Relaxed structures from a DFT study of the reaction HCl(g) → Cl* + H* (dissociative adsorption) at the two atoms of one dimer (bare As and bare As) on clean GaAs(001)-β2(2×4)

They can include metastable forms and reference structures, such as a clean host or a free molecule. Learned potentials proposed many of the starting structures, and made any amorphous part.

A slab (As56ClGa44H25), relaxed in r2SCAN+rVV10 with the first 56 atoms held:
126
Lattice="15.9741 0 0 0 15.9741 0 0 0 25" pbc="T T F"
H 0.833 0 6
H 3.16 0 6
H 7.154 0 6
H 8.82 0 6
H 11.147 0 6
H 15.141 0 6
H 3.16 3.994 6
H 4.827 3.994 6
H 7.154 3.994 6
H 11.147 3.994 6
H 12.814 3.994 6
H 15.141 3.994 6
H 0.833 7.987 6
H 3.16 7.987 6
H 7.154 7.987 6
H 8.82 7.987 6
H 11.147 7.987 6
H 15.141 7.987 6
H 3.16 11.981 6
H 4.827 11.981 6
H 7.154 11.981 6
H 11.147 11.981 6
H 12.814 11.981 6
H 15.141 11.981 6
As 1.997 0 6.994
As 5.99 0 6.994
As 9.984 0 6.994
As 13.977 0 6.994
As 1.997 3.994 6.994
As 5.99 3.994 6.994
As 9.984 3.994 6.994
As 13.977 3.994 6.994
As 1.997 7.987 6.994
As 5.99 7.987 6.994
As 9.984 7.987 6.994
As 13.977 7.987 6.994
As 1.997 11.981 6.994
As 5.99 11.981 6.994
As 9.984 11.981 6.994
As 13.977 11.981 6.994
Ga 1.997 1.997 8.406
Ga 5.99 1.997 8.406
Ga 9.984 1.997 8.406
Ga 13.977 1.997 8.406
Ga 1.997 5.99 8.406
Ga 5.99 5.99 8.406
Ga 9.984 5.99 8.406
Ga 13.977 5.99 8.406
Ga 1.997 9.984 8.406
Ga 5.99 9.984 8.406
Ga 9.984 9.984 8.406
Ga 13.977 9.984 8.406
Ga 1.997 13.977 8.406
Ga 5.99 13.977 8.406
Ga 9.984 13.977 8.406
Ga 13.977 13.977 8.406
As 4.014 2.006 9.809
As 11.971 1.964 9.762
As 0.047 2.076 9.759
As 8.005 2.077 9.806
As 8.004 5.912 9.807
As 4.015 5.979 9.811
As 4.014 9.993 9.809
As 11.972 9.95 9.763
As 0.047 10.064 9.759
As 8.004 10.065 9.804
As 8.004 13.894 9.808
As 4.015 13.965 9.81
As 15.956 5.95 9.896
As 12.047 5.991 9.905
As 15.956 13.939 9.897
As 12.047 13.979 9.905
Ga 8.055 -0.001 11.074
Ga 8.057 7.99 11.077
Ga 4.078 -0.001 11.157
Ga 12.331 0.075 11.233
Ga 15.786 0.104 11.161
Ga 4.08 7.986 11.158
Ga 12.326 8.059 11.235
Ga 15.79 8.09 11.156
Ga 12.201 3.89 11.274
Ga 15.92 3.92 11.35
Ga 4.102 3.991 11.287
Ga 8.05 3.994 11.349
Ga 12.198 11.878 11.275
Ga 15.922 11.909 11.349
Ga 4.103 11.978 11.288
Ga 8.053 11.977 11.351
As 10.147 0.006 12.425
As 1.95 7.996 12.448
As 10.143 7.99 12.418
As 1.951 0.01 12.45
As 6.088 7.987 12.471
As 6.087 15.972 12.468
As 14.079 0.735 12.817
As 14.036 3.273 12.814
As 2.091 3.987 12.761
As 6.063 3.99 12.845
As 10.082 3.985 12.778
As 14.082 8.718 12.811
As 14.038 11.257 12.811
As 2.091 11.976 12.761
As 6.062 11.974 12.846
As 10.082 11.973 12.768
Ga 2.681 1.849 13.821
Ga 9.461 1.848 13.82
Ga 2.669 6.137 13.801
Ga 9.47 6.137 13.803
Ga 2.671 9.836 13.821
Ga 2.671 14.126 13.802
Ga 9.475 14.119 13.8
Ga 9.544 9.832 13.858
Ga 6.078 1.79 14.107
Ga 6.074 6.189 14.103
Ga 6.058 9.778 14.112
Ga 6.077 14.173 14.1
As 4.132 1.247 15.612
As 8.023 1.243 15.621
As 4.119 6.725 15.599
As 8.027 6.731 15.612
As 4.113 9.234 15.614
As 8.001 9.241 15.604
As 4.126 14.713 15.598
As 8.029 14.707 15.605
Cl 11.763 9.703 15.654
H 10.816 9.625 16.528

A slab (As56ClGa44H25), relaxed in r2SCAN+rVV10 with the first 56 atoms held:
126
Lattice="15.9741 0 0 0 15.9741 0 0 0 25" pbc="T T F"
H 0.833 0 6
H 3.16 0 6
H 7.154 0 6
H 8.82 0 6
H 11.147 0 6
H 15.141 0 6
H 3.16 3.994 6
H 4.827 3.994 6
H 7.154 3.994 6
H 11.147 3.994 6
H 12.814 3.994 6
H 15.141 3.994 6
H 0.833 7.987 6
H 3.16 7.987 6
H 7.154 7.987 6
H 8.82 7.987 6
H 11.147 7.987 6
H 15.141 7.987 6
H 3.16 11.981 6
H 4.827 11.981 6
H 7.154 11.981 6
H 11.147 11.981 6
H 12.814 11.981 6
H 15.141 11.981 6
As 1.997 0 6.994
As 5.99 0 6.994
As 9.984 0 6.994
As 13.977 0 6.994
As 1.997 3.994 6.994
As 5.99 3.994 6.994
As 9.984 3.994 6.994
As 13.977 3.994 6.994
As 1.997 7.987 6.994
As 5.99 7.987 6.994
As 9.984 7.987 6.994
As 13.977 7.987 6.994
As 1.997 11.981 6.994
As 5.99 11.981 6.994
As 9.984 11.981 6.994
As 13.977 11.981 6.994
Ga 1.997 1.997 8.406
Ga 5.99 1.997 8.406
Ga 9.984 1.997 8.406
Ga 13.977 1.997 8.406
Ga 1.997 5.99 8.406
Ga 5.99 5.99 8.406
Ga 9.984 5.99 8.406
Ga 13.977 5.99 8.406
Ga 1.997 9.984 8.406
Ga 5.99 9.984 8.406
Ga 9.984 9.984 8.406
Ga 13.977 9.984 8.406
Ga 1.997 13.977 8.406
Ga 5.99 13.977 8.406
Ga 9.984 13.977 8.406
Ga 13.977 13.977 8.406
As 4.014 2.008 9.809
As 11.972 1.963 9.761
As 0.047 2.076 9.759
As 8.004 2.078 9.805
As 8.003 5.907 9.805
As 4.015 5.98 9.811
As 4.015 9.993 9.809
As 11.972 9.951 9.761
As 0.047 10.064 9.759
As 8.003 10.063 9.803
As 8.005 13.896 9.807
As 4.015 13.966 9.811
As 12.048 5.991 9.91
As 15.955 5.952 9.9
As 15.957 13.939 9.895
As 12.046 13.979 9.904
Ga 8.055 0 11.074
Ga 8.053 7.985 11.071
Ga 4.078 0 11.157
Ga 12.33 0.073 11.232
Ga 15.787 0.103 11.16
Ga 4.079 7.987 11.16
Ga 12.329 8.065 11.237
Ga 15.785 8.093 11.162
Ga 12.199 3.885 11.277
Ga 4.103 3.992 11.288
Ga 8.054 3.992 11.35
Ga 12.2 11.878 11.271
Ga 15.921 11.91 11.349
Ga 4.102 11.978 11.287
Ga 8.051 11.976 11.348
Ga 15.919 3.919 11.352
As 10.147 0.003 12.426
As 1.949 8 12.45
As 10.137 7.996 12.408
As 1.95 0.012 12.45
As 6.089 7.983 12.471
As 6.087 15.972 12.468
As 14.079 0.727 12.816
As 14.037 3.264 12.815
As 2.091 3.99 12.762
As 6.064 3.991 12.845
As 10.083 3.979 12.767
As 14.08 8.732 12.818
As 14.036 11.269 12.813
As 2.091 11.976 12.762
As 6.064 11.976 12.844
As 10.083 11.968 12.776
Ga 9.469 1.848 13.82
Ga 2.682 1.851 13.821
Ga 2.666 6.141 13.803
Ga 9.556 6.138 13.833
Ga 2.681 9.838 13.822
Ga 9.464 9.829 13.818
Ga 2.672 14.127 13.801
Ga 9.47 14.118 13.802
Ga 6.078 1.792 14.104
Ga 6.066 6.187 14.106
Ga 6.08 9.777 14.107
Ga 6.077 14.175 14.101
As 4.134 1.247 15.611
As 8.023 1.245 15.618
Cl 11.839 6.331 15.571
As 4.115 6.728 15.6
As 8.018 6.713 15.593
As 4.132 9.236 15.612
As 8.027 9.223 15.623
As 4.125 14.714 15.598
As 8.027 14.709 15.609
H 10.922 6.45 16.469
